Relaxed surfaces of Be2AlCuTe4 (I-4)

Miller indices refer to the conventional cell with roughly a = 5.8 Å, c = 11.5 Å. A slab's termination, or an adsorbate's site, needn't be the most stable one. Unless it was free, the lattice is the bulk crystal's, which may come from another functional.

A (100) slab (4 Al, 8 Be, 4 Cu and 16 Te atoms), relaxed in r2SCAN+rVV10:
32
Lattice="5.7535 0 0 0 11.4178 0 0 0 25.7276" pbc="T T F"
Te 1.723 10.665 6.931
Te 3.766 1.26 7.107
Be 5.668 0.131 8.416
Be 2.625 2.838 8.616
Cu 2.431 9.059 8.672
Al 0.853 4.583 8.826
Te 4.137 4.304 9.841
Te 1.457 7.082 9.914
Te 4.496 9.903 9.855
Te 1.241 1.451 9.982
Cu 5.644 3.006 11.423
Be 2.927 5.796 11.385
Be 0.063 8.493 11.354
Al 2.893 11.372 11.369
Te 4.34 7.199 12.749
Te 1.574 4.264 12.842
Te 1.303 9.973 12.886
Te 4.29 1.49 12.979
Be 5.703 0.087 14.342
Cu 2.987 8.715 14.304
Be 2.814 2.784 14.373
Al 5.737 5.663 14.358
Te 1.635 7.16 15.745
Te 1.419 1.373 15.813
Te 4.134 4.194 15.873
Te 4.493 10.013 15.886
Al 2.023 10.292 16.902
Cu 0.446 3.35 17.056
Be 0.251 8.547 17.112
Be 2.962 5.84 17.312
Te 4.865 6.969 18.62
Te 1.154 4.956 18.797

A (100) slab (6 Al, 12 Be, 6 Cu and 24 Te atoms), relaxed in r2SCAN+rVV10 with the first 20 atoms held:
48
Lattice="5.7535 0 0 0 11.4178 0 0 0 31.4811" pbc="T T F"
Te 4.295 7.166 12.726
Te 1.577 4.252 12.844
Te 1.3 9.961 12.884
Te 4.335 1.457 13.002
Be 0 0 14.302
Be 2.877 2.854 14.302
Al 0 5.709 14.302
Cu 2.877 8.563 14.302
Te 1.419 1.457 15.602
Te 4.453 9.961 15.721
Te 4.177 4.252 15.76
Te 1.458 7.166 15.879
Al 2.877 0 17.179
Cu 0 2.854 17.179
Be 2.877 5.709 17.179
Be 0 8.563 17.179
Te 4.295 7.166 18.479
Te 1.577 4.252 18.598
Te 1.3 9.961 18.637
Te 4.335 1.457 18.755
Te 1.715 10.655 6.926
Te 3.765 1.246 7.097
Be 5.666 0.119 8.418
Be 2.624 2.819 8.607
Cu 2.414 9.045 8.668
Al 0.853 4.567 8.818
Te 4.139 4.273 9.834
Te 4.481 9.893 9.846
Te 1.431 7.069 9.907
Te 1.251 1.435 9.986
Cu 5.649 2.987 11.425
Be 2.906 5.761 11.354
Be 0.033 8.492 11.356
Al 2.907 11.367 11.382
Be 5.724 0.052 20.127
Be 2.844 2.783 20.125
Al 5.723 5.658 20.099
Cu 2.981 8.696 20.056
Te 1.626 7.144 21.496
Te 1.446 1.36 21.574
Te 4.149 4.184 21.635
Te 4.492 9.982 21.647
Al 2.024 10.276 22.663
Cu 0.463 3.336 22.814
Be 0.253 8.528 22.874
Be 2.964 5.828 23.063
Te 4.865 6.955 24.385
Te 1.162 4.946 24.555
